Relaxed structures: R-3m Ca2AsI(10-14) on F-43m GaN(100)

1 cell of Ca2AsI(10-14) on 4 of GaN(100), with [1-210] along [001]; the film is strained by +2.9% and +0.4% in the plane and −0.5% along its normal. The learned potential PET-MAD placed the film on the substrate, for up to three pairs of terminations. DFT then relaxed up to 6 Å on each side of the interface, with the rest of the substrate held and the rest of the film rigid, and the same atoms of each slab alone.

The interface (6 As, 12 Ca, 36 Ga, 6 I and 36 N atoms), relaxed in r2SCAN+rVV10:
96
Lattice="3.1795 3.1795 0 -6.359 6.359 0 0 0 50.4" pbc="T T F"
Ga -1.588 4.769 6.605
Ga -4.768 7.948 6.605
N -0.079 1.592 7.166
N -3.258 4.771 7.166
N 0.078 4.771 7.173
N -3.102 7.95 7.173
Ga -0.001 0.003 8.299
Ga -3.18 3.183 8.299
Ga 0.001 3.18 8.299
Ga -3.178 6.359 8.299
N -1.589 3.177 9.427
N 1.59 3.185 9.428
N -4.769 6.356 9.427
N -1.59 6.364 9.428
Ga -1.589 1.591 10.549
Ga 1.59 1.591 10.548
Ga -4.769 4.77 10.549
Ga -1.589 4.771 10.548
N 0 1.59 11.668
N -3.179 4.769 11.668
N 0 4.769 11.668
N -3.179 7.949 11.668
Ga 0 0 12.792
Ga -3.18 3.179 12.792
Ga 0 3.179 12.792
Ga -3.179 6.359 12.792
N -1.59 3.179 13.916
N 1.59 3.18 13.916
N -4.769 6.359 13.916
N -1.59 6.359 13.916
Ga -1.59 1.59 15.04
Ga 1.59 1.59 15.04
Ga -4.769 4.769 15.04
Ga -1.59 4.769 15.04
N 0 1.59 16.165
N -3.179 4.769 16.165
N 0 4.769 16.165
N -3.179 7.949 16.165
Ga 0 0 17.289
Ga -3.179 3.179 17.289
Ga 0 3.179 17.289
Ga -3.179 6.359 17.289
N -1.59 3.179 18.413
N 1.59 3.18 18.413
N -4.769 6.359 18.413
N -1.59 6.359 18.413
Ga -1.59 1.59 19.537
Ga 1.59 1.59 19.537
Ga -4.769 4.769 19.537
Ga -1.59 4.769 19.537
N 0.002 1.587 20.655
N -3.18 4.769 20.657
N -0.003 4.777 20.655
N -3.176 7.944 20.657
Ga -0.005 3.183 21.769
Ga -6.349 6.355 21.777
Ga -3.171 6.355 21.78
Ga -0.007 6.363 21.784
N -1.597 3.195 22.887
N 1.591 3.18 22.867
N -4.752 6.344 22.904
N -1.594 6.357 22.924
Ga 1.581 1.602 23.994
Ga -4.753 4.767 24.045
Ga -1.569 4.754 24.048
Ga 1.585 4.772 23.993
N -0.004 1.545 25.079
N 0.018 4.816 25.14
N -3.191 8.034 25.172
N -3.173 4.676 25.255
Ga -3.157 6.371 25.907
Ga 0.047 3.163 26.002
Ca -0.09 0.183 27.015
Ca 0.305 6.05 27.212
As 0.224 3.027 28.259
I -2.563 6.712 28.445
Ca -0.256 3.574 31.097
As -3.154 3.282 31.207
I 0.045 0.108 31.313
Ca -2.92 6.182 31.608
Ca -3.302 3.417 34.188
I 0.132 3.169 34.407
As -3.05 6.349 34.41
Ca -5.978 6.099 34.628
Ca -3.226 6.521 37.3
I -2.971 3.093 37.519
As -6.154 6.273 37.521
Ca 0.457 2.844 37.739
Ca 0.039 0.083 40.43
As 0.289 3.013 40.62
I -2.888 6.199 40.563
Ca -2.641 2.76 40.825
Ca 0.093 3.201 43.491
As -2.835 2.956 43.727
Ca -2.505 5.806 43.737
I -5.945 6.085 43.779

The strained slab of R-3m Ca2AsI(10-14) alone (6 As, 12 Ca and 6 I atoms), relaxed in r2SCAN+rVV10:
24
Lattice="3.1795 3.1795 0 -6.359 6.359 0 0 0 28.8" pbc="T T F"
Ca -0.292 0.457 6.622
As 0.037 3.307 6.636
I -3.201 6.545 6.59
Ca -2.891 3.055 6.872
Ca -0.16 3.501 9.538
As -3.085 3.249 9.745
I -6.252 6.429 9.791
Ca -2.834 6.178 9.925
Ca -3.254 3.417 12.619
I 0.181 3.168 12.838
As -3.002 6.349 12.84
Ca -5.93 6.099 13.059
Ca -3.178 6.52 15.731
I -2.923 3.092 15.95
As -6.105 6.272 15.952
Ca 0.506 2.843 16.17
Ca -6.272 6.442 18.861
I -2.84 6.199 18.994
As 0.337 3.012 19.05
Ca -2.593 2.76 19.256
Ca 0.142 3.201 21.922
As -2.787 2.955 22.158
Ca -2.457 5.805 22.168
I -5.897 6.084 22.21

The interface (6 As, 12 Ca, 36 Ga, 6 I and 36 N atoms), relaxed in r2SCAN+rVV10:
96
Lattice="3.1795 3.1795 0 -6.359 6.359 0 0 0 51.2" pbc="T T F"
N -0.064 1.591 6.786
N -3.243 4.771 6.786
Ga 0.005 0.264 7.997
Ga 0.005 2.916 8.002
Ga -3.174 3.443 7.997
Ga -3.174 6.096 8.002
N -1.59 3.184 9.104
N 1.591 3.177 9.105
N -4.769 6.364 9.104
N -1.588 6.356 9.105
Ga -1.572 4.77 10.242
Ga 1.573 4.77 10.237
Ga -4.752 7.95 10.242
Ga -1.607 7.949 10.237
N 0 1.59 11.345
N -3.18 4.77 11.345
N 0.001 4.77 11.359
N -3.179 7.949 11.359
Ga 0 0 12.479
Ga -3.18 3.179 12.479
Ga 0 3.179 12.479
Ga -3.179 6.359 12.479
N -1.59 3.179 13.603
N 1.59 3.18 13.603
N -4.769 6.359 13.603
N -1.59 6.359 13.603
Ga -1.59 1.59 14.727
Ga 1.59 1.59 14.727
Ga -4.769 4.769 14.727
Ga -1.59 4.769 14.727
N 0 1.59 15.851
N -3.179 4.769 15.851
N 0 4.769 15.851
N -3.179 7.949 15.851
Ga 0 0 16.975
Ga -3.179 3.179 16.975
Ga 0 3.179 16.975
Ga -3.179 6.359 16.975
N -1.59 3.179 18.1
N 1.59 3.18 18.1
N -4.769 6.359 18.1
N -1.59 6.359 18.1
Ga -1.59 1.59 19.224
Ga 1.59 1.59 19.224
Ga -4.769 4.769 19.224
Ga -1.59 4.769 19.224
N 0 1.59 20.348
N -3.179 4.769 20.348
N 0 4.769 20.348
N -3.179 7.949 20.348
Ga 0.004 0.007 21.474
Ga 0 3.174 21.472
Ga -3.181 6.366 21.464
Ga -0.005 6.35 21.463
N -1.597 3.139 22.578
N 1.592 3.188 22.598
N -1.595 6.349 22.581
N -4.763 6.395 22.594
Ga 1.615 1.626 23.742
Ga -1.624 4.728 23.676
Ga -4.74 4.784 23.677
Ga 1.565 4.754 23.745
N -3.177 4.726 24.807
N -0.059 4.719 24.818
N -3.13 7.996 24.817
N -0.003 1.619 24.883
Ga -2.967 6.348 25.949
Ga -0.33 6.322 25.948
Ga -6.023 6.367 25.916
Ga -0.224 3.204 25.99
N -4.522 6.533 26.991
N -1.861 2.936 27.078
As 1.368 4.356 27.895
Ca 1.26 1.372 28.619
Ca -1.847 4.573 28.692
I -1.981 7.678 29.361
Ca 1.198 4.499 31.553
As -1.668 4.172 31.795
I -5.041 7.559 31.996
Ca -1.409 7.081 32.206
Ca -1.867 4.365 34.8
I 1.567 4.117 35.019
As -1.615 7.297 35.022
Ca -4.543 7.047 35.24
Ca -1.791 7.469 37.912
I -1.536 4.041 38.131
As -4.718 7.221 38.133
Ca 1.892 3.792 38.351
Ca -4.885 7.39 41.042
As 1.724 3.961 41.232
I -1.453 7.147 41.175
Ca -1.206 3.708 41.437
Ca 1.528 4.15 44.103
As -1.4 3.904 44.339
Ca -1.07 6.754 44.349
I -4.51 7.032 44.391
